Relaxed surfaces of SrCaNi4 (F-43m)

Miller indices refer to the conventional cell with roughly a = 7.3 Å. A slab's termination, or an adsorbate's site, needn't be the most stable one. Unless it was free, the lattice is the bulk crystal's, which may come from another functional.

A (111) slab (6 Ca, 24 Ni and 6 Sr atoms, net moment 7.8 μB), relaxed in r2SCAN with the first 14 atoms held:
36
Lattice="5.118 0 0 0 8.8647 0 0 0 27.9366" pbc="T T F"
Ni 2.559 1.477 11.879
Ni 0 5.91 11.879
Sr 0 2.955 12.41
Sr 2.559 7.387 12.41
Ni 1.272 0.735 13.98
Ni 3.846 0.735 13.98
Ni 2.559 2.963 13.98
Ni 1.287 5.167 13.98
Ni 3.831 5.167 13.98
Ni 0 7.395 13.98
Ca 0 2.955 15.544
Ca 2.559 7.387 15.544
Ni 0 0 16.058
Ni 2.559 4.432 16.058
Sr 2.559 4.527 7.806
Sr 0 8.791 7.907
Ni 0 2.975 8.168
Ni 1.354 2.124 9.794
Ni 3.764 2.124 9.794
Ni 0 4.593 9.776
Ni 1.275 6.675 9.829
Ni 3.843 6.675 9.829
Ni 2.559 8.834 9.842
Ca 2.559 4.428 11.232
Ca 0 8.862 11.286
Sr 2.559 1.481 16.644
Sr 0 5.912 16.597
Ni 2.559 5.943 18.128
Ni 1.284 8.099 18.146
Ni 3.834 8.099 18.146
Ni 0 1.327 18.213
Ni 1.346 3.772 18.188
Ni 3.772 3.772 18.188
Ni 0 2.932 19.836
Ca 0 5.942 19.849
Ca 2.559 1.443 19.944

A (111) slab (3 Ca, 12 Ni and 3 Sr atoms, net moment 3.9 μB), relaxed in r2SCAN with the first 8 atoms held:
18
Lattice="5.118 0 0 -2.559 4.4323 0 0 0 27.4055" pbc="T T F"
Ni 2.559 1.477 11.348
Sr 0 2.955 11.879
Ni 1.272 0.735 13.449
Ni 3.846 0.735 13.449
Ni 2.559 2.963 13.449
Ca 0 2.955 15.013
Ni 0 0 15.527
Sr 2.559 1.477 16.058
Sr 0 0 7.436
Ni 2.559 0.02 9.301
Ni 1.297 2.206 9.301
Ni 3.821 2.206 9.301
Ca 0 0 10.765
Ni 0 1.417 17.637
Ni -1.331 3.724 17.637
Ni 1.331 3.724 17.637
Ni 0 2.955 19.331
Ca 2.559 1.477 19.439

A (311) slab (10 Ca, 40 Ni and 10 Sr atoms, net moment 11.3 μB), relaxed in r2SCAN with the first 18 atoms held:
60
Lattice="8.8647 0 0 2.9549 9.8003 0 0 0 26.3117" pbc="T T F"
Ca 5.91 0.891 11.248
Ca 7.387 5.791 11.248
Ni 1.486 2.225 12.065
Ni 2.963 7.125 12.065
Sr 5.91 3.564 12.885
Sr 7.387 8.464 12.885
Ni 3.689 1.56 13.15
Ni 5.167 6.461 13.15
Ni 8.122 1.553 13.162
Ni 8.865 4.017 13.162
Ni 9.599 6.453 13.162
Ni 10.342 8.917 13.162
Ca 2.955 4.455 13.43
Ca 4.432 9.355 13.43
Ni 5.918 0.888 14.247
Ni 7.395 5.789 14.247
Sr 1.477 2.227 15.067
Sr 2.955 7.127 15.067
Sr 4.643 1.333 7.996
Sr 6.226 6.097 7.974
Ni 10.273 4.913 8.065
Ca 1.269 2.173 8.582
Ca 2.883 7.244 8.621
Ni 3.626 4.258 8.944
Ni 8.142 4.164 9.027
Ni 8.951 6.717 9.02
Ni 5.411 9.063 9.035
Ni 7.286 1.862 9.087
Ni 9.529 9.141 9.07
Ni 5.829 3.616 9.84
Ni 7.428 8.425 9.908
Sr 3.037 9.777 10.676
Sr 1.545 4.874 10.767
Ni 3.004 0.546 10.934
Ni 3.679 2.833 10.897
Ni 4.462 5.413 10.893
Ni 5.17 7.683 10.931
Ni 8.18 2.871 11.06
Ni 9.67 7.786 11.057
Ni 8.016 0.24 15.277
Ni 9.508 5.164 15.272
Ni 3.733 0.302 15.386
Ni 4.453 2.6 15.428
Ni 5.224 5.161 15.412
Ni 5.908 7.474 15.375
Ca 7.325 3.168 15.608
Ca 8.774 8.022 15.655
Ni 4.403 9.383 16.425
Ni 3.078 4.389 16.51
Ni 8.785 1.297 17.304
Ni 9.609 3.862 17.3
Ni 10.467 6.165 17.252
Ni 6.413 8.741 17.288
Ni 11.147 8.655 17.271
Ni 5.281 3.763 17.361
Sr 5.986 0.662 18.01
Ca 2.624 1.911 18.135
Ca 4.277 6.662 18.068
Ni 7.488 3.118 18.192
Sr 7.769 5.978 18.223

A (100) slab (6 Ca, 24 Ni and 6 Sr atoms, net moment 6.1 μB), relaxed in r2SCAN with the first 16 atoms held:
36
Lattice="5.118 0 0 0 10.2361 0 0 0 26.257" pbc="T T F"
Ni 1.287 2.559 11.319
Ni 3.831 2.559 11.319
Ni 1.287 7.677 11.319
Ni 3.831 7.677 11.319
Ca 2.559 0 12.229
Ca 2.559 5.118 12.229
Ni 0 1.272 13.139
Ni 0 3.846 13.139
Ni 0 6.39 13.139
Ni 0 8.964 13.139
Sr 2.559 2.559 14.038
Sr 2.559 7.677 14.038
Ni 1.272 0 14.938
Ni 3.846 0 14.938
Ni 1.272 5.118 14.938
Ni 3.846 5.118 14.938
Ni 1.374 5.118 8.001
Ni 3.744 5.118 8.001
Ca 0 2.615 8.197
Ca 0 7.62 8.196
Ni 2.559 3.677 9.523
Ni 2.559 6.555 9.525
Ni 2.559 1.279 9.665
Ni 2.559 8.956 9.666
Sr 0 10.233 10.338
Sr 0 5.119 10.428
Ca 0 7.679 15.824
Ca 0 2.559 15.868
Ni 2.559 6.426 16.599
Ni 2.559 8.929 16.597
Ni 2.559 1.11 16.703
Ni 2.559 4.012 16.706
Ni 1.368 2.559 18.176
Ni 3.75 2.559 18.176
Sr 0 5.206 18.201
Sr 0 10.149 18.2

A (331) slab (7 Ca, 28 Ni and 7 Sr atoms, net moment 7.9 μB), relaxed in r2SCAN with the first 15 atoms held:
42
Lattice="5.118 0 0 2.559 11.1545 0 0 0 26.8102" pbc="T T F"
Ni 1.287 1.463 11.847
Ni 3.831 1.463 11.847
Ni 2.559 7.048 11.837
Ca 2.559 9.98 12.468
Ni 5.118 3.529 12.682
Sr 5.118 8.219 12.883
Ni 2.559 0.003 13.498
Ni 3.846 5.572 13.507
Ni 6.39 5.572 13.507
Ca 2.559 2.935 14.129
Ni 2.559 7.639 14.342
Sr 5.118 1.174 14.544
Ni 5.118 4.113 15.158
Ni 3.831 9.682 15.168
Ni 6.405 9.682 15.168
Sr 5.118 7.076 7.623
Ni 5.118 2.766 7.955
Ni 1.311 4.494 8.741
Ni 3.807 4.494 8.741
Sr 2.559 10.69 8.665
Ca 2.559 1.81 8.96
Ni 5.118 9.8 8.977
Ni 2.559 6.46 9.447
Ni 3.794 8.384 10.21
Ni 6.442 8.384 10.21
Ni 5.118 2.858 10.256
Ca 5.118 5.887 10.807
Ni 5.118 10.716 11.085
Sr 2.559 4.078 11.298
Ca 5.118 7.165 15.807
Ni 2.559 0.451 15.958
Sr 2.559 5.273 16.119
Ni 1.255 2.733 16.81
Ni 3.863 2.733 16.81
Ni 2.559 8.238 16.783
Ni 5.118 4.685 17.563
Ca 5.118 0.339 17.732
Ni 2.559 1.264 18.091
Ni 3.811 6.61 18.246
Ni 6.425 6.61 18.246
Sr 5.118 9.217 18.564
Ca 2.559 3.948 19.158
